Relaxed structures from a DFT study of CCCHCHCC adsorbed on Mo(321)

They can include metastable forms and reference structures, such as a clean host or a free molecule. Learned potentials proposed many of the starting structures, and made any amorphous part.

A slab (C6H2Mo66), relaxed in rev-vdW-DF2 with the first 30 atoms held:
74
Lattice="9.9571 0 0 -1.9914 11.1768 0 0 0 25" pbc="T T F"
Mo 0 0 6
Mo 7.966 1.863 6
Mo 5.974 3.726 6
Mo 3.983 5.588 6
Mo 1.991 7.451 6
Mo 0 9.314 6
Mo 2.987 0.532 6.841
Mo 0.996 2.395 6.841
Mo 8.961 4.258 6.841
Mo 6.97 6.121 6.841
Mo 4.978 7.983 6.841
Mo 2.987 9.846 6.841
Mo 5.974 1.065 7.683
Mo 3.983 2.927 7.683
Mo 1.991 4.79 7.683
Mo 0 6.653 7.683
Mo 7.966 8.516 7.683
Mo 5.974 10.379 7.683
Mo 8.961 1.597 8.525
Mo 6.97 3.46 8.525
Mo 4.978 5.322 8.525
Mo 2.987 7.185 8.525
Mo 0.996 9.048 8.525
Mo -0.996 10.911 8.525
Mo 3.983 0.266 9.366
Mo 1.991 2.129 9.366
Mo 0 3.992 9.366
Mo 7.966 5.854 9.366
Mo 5.974 7.717 9.366
Mo 3.983 9.58 9.366
Mo 6.995 0.78 10.21
Mo 5.003 2.649 10.221
Mo 2.99 4.509 10.152
Mo 0.986 6.396 10.188
Mo -0.984 8.256 10.206
Mo 6.988 10.104 10.226
Mo 0.045 1.305 11.073
Mo 8.018 3.182 11.075
Mo 6.028 5.036 11.07
Mo 4.027 6.904 11.08
Mo 2.034 8.755 11.067
Mo 0.033 10.623 11.086
Mo 3.012 1.84 11.913
Mo 1.02 3.708 11.887
Mo -0.957 5.608 11.911
Mo 6.996 7.428 11.931
Mo 5.015 9.295 11.915
Mo 3.023 11.128 11.929
Mo 2.03 6.062 12.611
Mo 4.012 4.223 12.663
Mo 8.026 0.532 12.78
Mo 6.089 2.319 12.767
Mo 0.018 8.039 12.839
Mo 7.984 9.847 12.785
Mo 1.013 1.105 13.527
Mo 9.002 2.94 13.482
Mo 0.946 10.457 13.515
Mo 6.934 4.758 13.575
Mo 4.903 6.634 13.616
Mo 2.949 8.5 13.613
Mo 4.02 1.693 14.242
Mo -0.043 5.429 14.249
Mo 5.924 9.055 14.245
Mo 3.946 10.844 14.241
Mo 2.002 3.582 14.302
Mo 7.831 7.19 14.263
C 5.318 3.487 14.354
C 1.235 7.275 14.352
C 4.638 4.691 14.75
C 2.392 6.599 14.772
C 3.596 4.639 15.781
C 2.513 5.547 15.776
H 3.753 4.013 16.666
H 1.884 5.626 16.67

A slab (C6H2Mo66), relaxed in rev-vdW-DF2 with the first 30 atoms held:
74
Lattice="9.9571 0 0 -1.9914 11.1768 0 0 0 25" pbc="T T F"
Mo 0 0 6
Mo 7.966 1.863 6
Mo 5.974 3.726 6
Mo 3.983 5.588 6
Mo 1.991 7.451 6
Mo 0 9.314 6
Mo 2.987 0.532 6.841
Mo 0.996 2.395 6.841
Mo 8.961 4.258 6.841
Mo 6.97 6.121 6.841
Mo 4.978 7.983 6.841
Mo 2.987 9.846 6.841
Mo 5.974 1.065 7.683
Mo 3.983 2.927 7.683
Mo 1.991 4.79 7.683
Mo 0 6.653 7.683
Mo 7.966 8.516 7.683
Mo 5.974 10.379 7.683
Mo 8.961 1.597 8.525
Mo 6.97 3.46 8.525
Mo 4.978 5.322 8.525
Mo 2.987 7.185 8.525
Mo 0.996 9.048 8.525
Mo -0.996 10.911 8.525
Mo 3.983 0.266 9.366
Mo 1.991 2.129 9.366
Mo 0 3.992 9.366
Mo 7.966 5.854 9.366
Mo 5.974 7.717 9.366
Mo 3.983 9.58 9.366
Mo 6.986 0.795 10.214
Mo 4.996 2.653 10.23
Mo 3.004 4.524 10.236
Mo 1.006 6.375 10.191
Mo -0.979 8.24 10.229
Mo 6.99 10.11 10.205
Mo 2.017 8.769 11.05
Mo 0.031 10.626 11.033
Mo 0.039 1.307 11.078
Mo 8.008 3.168 11.066
Mo 6.009 5.034 11.076
Mo 4.027 6.89 11.062
Mo 5.006 0.004 11.902
Mo 2.998 1.835 11.945
Mo 1.042 3.718 11.913
Mo -0.966 5.562 11.899
Mo 7.008 7.43 11.89
Mo 5.039 9.294 11.899
Mo 8.024 0.538 12.749
Mo -0.009 7.978 12.736
Mo 6.008 2.358 12.814
Mo 4.053 4.226 12.809
Mo 1.964 6.153 12.764
Mo 8.012 9.862 12.771
Mo 0.959 1.075 13.482
Mo 8.96 2.95 13.511
Mo 6.956 4.788 13.477
Mo 3.028 8.552 13.467
Mo 0.978 10.36 13.518
Mo 4.906 6.627 13.57
Mo -0.11 5.293 14.232
Mo 7.895 7.165 14.206
Mo 6.01 9.05 14.218
Mo 3.984 10.847 14.226
Mo 2.045 3.57 14.299
Mo 3.865 1.632 14.38
C 3.196 5.383 14.467
C 2.989 6.762 14.824
C 2.306 9.596 15.304
C 2.085 10.995 15.298
C 2.479 7.257 16.102
C 2.174 8.576 16.333
H 2.358 6.531 16.915
H 1.81 8.876 17.322

A slab (C6H2Mo66), relaxed in rev-vdW-DF2 with the first 30 atoms held:
74
Lattice="9.9571 0 0 -1.9914 11.1768 0 0 0 25" pbc="T T F"
Mo 0 0 6
Mo 7.966 1.863 6
Mo 5.974 3.726 6
Mo 3.983 5.588 6
Mo 1.991 7.451 6
Mo 0 9.314 6
Mo 2.987 0.532 6.841
Mo 0.996 2.395 6.841
Mo 8.961 4.258 6.841
Mo 6.97 6.121 6.841
Mo 4.978 7.983 6.841
Mo 2.987 9.846 6.841
Mo 5.974 1.065 7.683
Mo 3.983 2.927 7.683
Mo 1.991 4.79 7.683
Mo 0 6.653 7.683
Mo 7.966 8.516 7.683
Mo 5.974 10.379 7.683
Mo 8.961 1.597 8.525
Mo 6.97 3.46 8.525
Mo 4.978 5.322 8.525
Mo 2.987 7.185 8.525
Mo 0.996 9.048 8.525
Mo -0.996 10.911 8.525
Mo 3.983 0.266 9.366
Mo 1.991 2.129 9.366
Mo 0 3.992 9.366
Mo 7.966 5.854 9.366
Mo 5.974 7.717 9.366
Mo 3.983 9.58 9.366
Mo 6.98 0.794 10.213
Mo 4.989 2.653 10.198
Mo 3.01 4.522 10.213
Mo 1.022 6.392 10.21
Mo -0.973 8.244 10.22
Mo 6.988 10.101 10.212
Mo 0.022 1.316 11.083
Mo 8.003 3.171 11.056
Mo 6.015 5.021 11.075
Mo 4.02 6.901 11.077
Mo 2.026 8.759 11.089
Mo 0.026 10.622 11.057
Mo 2.979 1.848 11.846
Mo 1.066 3.731 11.876
Mo -0.957 5.539 11.916
Mo 7.009 7.418 11.905
Mo 5.014 9.293 11.924
Mo 2.993 11.16 11.904
Mo 5.969 2.373 12.728
Mo 0.019 7.959 12.743
Mo 8.076 0.527 12.756
Mo 4.023 4.239 12.762
Mo 2.014 6.118 12.768
Mo 7.998 9.836 12.769
Mo 1.008 1.117 13.473
Mo 6.953 4.82 13.522
Mo 4.977 6.659 13.494
Mo 0.972 10.39 13.519
Mo 8.895 2.925 13.576
Mo 2.963 8.449 13.612
Mo 1.976 3.456 14.243
Mo -0.023 5.281 14.222
Mo 7.964 7.151 14.211
Mo 5.976 9.023 14.228
Mo 4.027 10.937 14.241
Mo 3.865 1.676 14.347
C 7.211 2.243 14.511
C 2.407 9.735 15.12
C 6.138 1.662 15.208
C 2.272 10.997 15.619
C 5.199 1.953 16.249
C 4.21 0.934 16.504
H 5.204 2.889 16.816
H 3.443 1.052 17.272

A slab (C6H2Mo66), relaxed in rev-vdW-DF2 with the first 30 atoms held:
74
Lattice="9.9571 0 0 -1.9914 11.1768 0 0 0 25" pbc="T T F"
Mo 0 0 6
Mo 7.966 1.863 6
Mo 5.974 3.726 6
Mo 3.983 5.588 6
Mo 1.991 7.451 6
Mo 0 9.314 6
Mo 2.987 0.532 6.841
Mo 0.996 2.395 6.841
Mo 8.961 4.258 6.841
Mo 6.97 6.121 6.841
Mo 4.978 7.983 6.841
Mo 2.987 9.846 6.841
Mo 5.974 1.065 7.683
Mo 3.983 2.927 7.683
Mo 1.991 4.79 7.683
Mo 0 6.653 7.683
Mo 7.966 8.516 7.683
Mo 5.974 10.379 7.683
Mo 8.961 1.597 8.525
Mo 6.97 3.46 8.525
Mo 4.978 5.322 8.525
Mo 2.987 7.185 8.525
Mo 0.996 9.048 8.525
Mo -0.996 10.911 8.525
Mo 3.983 0.266 9.366
Mo 1.991 2.129 9.366
Mo 0 3.992 9.366
Mo 7.966 5.854 9.366
Mo 5.974 7.717 9.366
Mo 3.983 9.58 9.366
Mo 6.969 0.799 10.189
Mo 5 2.656 10.22
Mo 3.005 4.525 10.219
Mo 1.011 6.379 10.223
Mo -0.98 8.233 10.221
Mo 6.987 10.102 10.209
Mo 0.064 1.304 11.027
Mo 7.997 3.162 11.075
Mo 6.001 5.038 11.052
Mo 4.009 6.894 11.08
Mo 2.024 8.758 11.073
Mo 0.039 10.618 11.076
Mo 3.074 1.874 11.879
Mo 1.047 3.725 11.919
Mo -0.98 5.541 11.933
Mo 6.989 7.434 11.907
Mo 4.983 9.276 11.903
Mo 3.002 11.166 11.863
Mo 7.978 0.457 12.658
Mo 3.994 4.268 12.766
Mo 2.005 6.132 12.773
Mo 0.017 7.93 12.795
Mo 8.024 9.815 12.778
Mo 6.053 2.416 12.861
Mo 0.999 1.013 13.543
Mo 9.014 2.763 13.506
Mo 6.915 4.876 13.53
Mo 4.942 6.66 13.503
Mo 2.98 8.533 13.505
Mo 1.019 10.382 13.479
Mo 3.905 1.58 14.237
Mo 1.965 3.447 14.205
Mo 7.897 7.252 14.275
Mo 6.002 9.098 14.254
Mo 3.91 10.985 14.265
C 9.233 0.396 14.432
Mo -0.229 5.218 14.356
C 7.247 3.023 14.755
C 8.199 4.054 15.054
C 6.076 11.147 15.104
C 6.556 2.013 15.564
C 7.083 0.711 15.888
H 5.811 2.409 16.271
H 6.689 0.228 16.792

A slab (C6H2Mo66), relaxed in rev-vdW-DF2 with the first 30 atoms held:
74
Lattice="9.9571 0 0 -1.9914 11.1768 0 0 0 25" pbc="T T F"
Mo 0 0 6
Mo 7.966 1.863 6
Mo 5.974 3.726 6
Mo 3.983 5.588 6
Mo 1.991 7.451 6
Mo 0 9.314 6
Mo 2.987 0.532 6.841
Mo 0.996 2.395 6.841
Mo 8.961 4.258 6.841
Mo 6.97 6.121 6.841
Mo 4.978 7.983 6.841
Mo 2.987 9.846 6.841
Mo 5.974 1.065 7.683
Mo 3.983 2.927 7.683
Mo 1.991 4.79 7.683
Mo 0 6.653 7.683
Mo 7.966 8.516 7.683
Mo 5.974 10.379 7.683
Mo 8.961 1.597 8.525
Mo 6.97 3.46 8.525
Mo 4.978 5.322 8.525
Mo 2.987 7.185 8.525
Mo 0.996 9.048 8.525
Mo -0.996 10.911 8.525
Mo 3.983 0.266 9.366
Mo 1.991 2.129 9.366
Mo 0 3.992 9.366
Mo 7.966 5.854 9.366
Mo 5.974 7.717 9.366
Mo 3.983 9.58 9.366
Mo 6.99 0.784 10.209
Mo 5.002 2.658 10.235
Mo 2.995 4.506 10.159
Mo 0.995 6.395 10.191
Mo -0.986 8.253 10.199
Mo 6.984 10.095 10.217
Mo 0.037 1.297 11.059
Mo 8.013 3.179 11.072
Mo 6.025 5.042 11.083
Mo 4.034 6.896 11.082
Mo 2.033 8.748 11.075
Mo 0.028 10.618 11.074
Mo 3.029 1.832 11.899
Mo 1.022 3.693 11.904
Mo -0.931 5.595 11.909
Mo 7.01 7.42 11.927
Mo 5.021 9.3 11.908
Mo 3.012 11.138 11.921
Mo 4.012 4.232 12.722
Mo 2.053 6.041 12.668
Mo 8.01 0.529 12.773
Mo 6.088 2.33 12.778
Mo 0.01 8.02 12.825
Mo 7.982 9.838 12.78
Mo 0.993 1.068 13.513
Mo 8.979 2.932 13.477
Mo 0.918 10.451 13.513
Mo 6.966 4.746 13.564
Mo 2.907 8.56 13.563
Mo 4.968 6.732 13.651
Mo 1.914 3.419 14.216
Mo 5.953 9.071 14.241
Mo 3.923 10.856 14.232
Mo 3.997 1.69 14.267
Mo -0.007 5.4 14.269
Mo 7.906 7.194 14.255
C 5.306 3.434 14.433
C 1.214 7.309 14.392
C 4.82 4.739 14.679
C 2.314 6.53 14.749
C 4.473 5.633 15.739
C 3.387 6.536 15.7
H 3.314 7.246 16.533
H 5.143 5.702 16.603
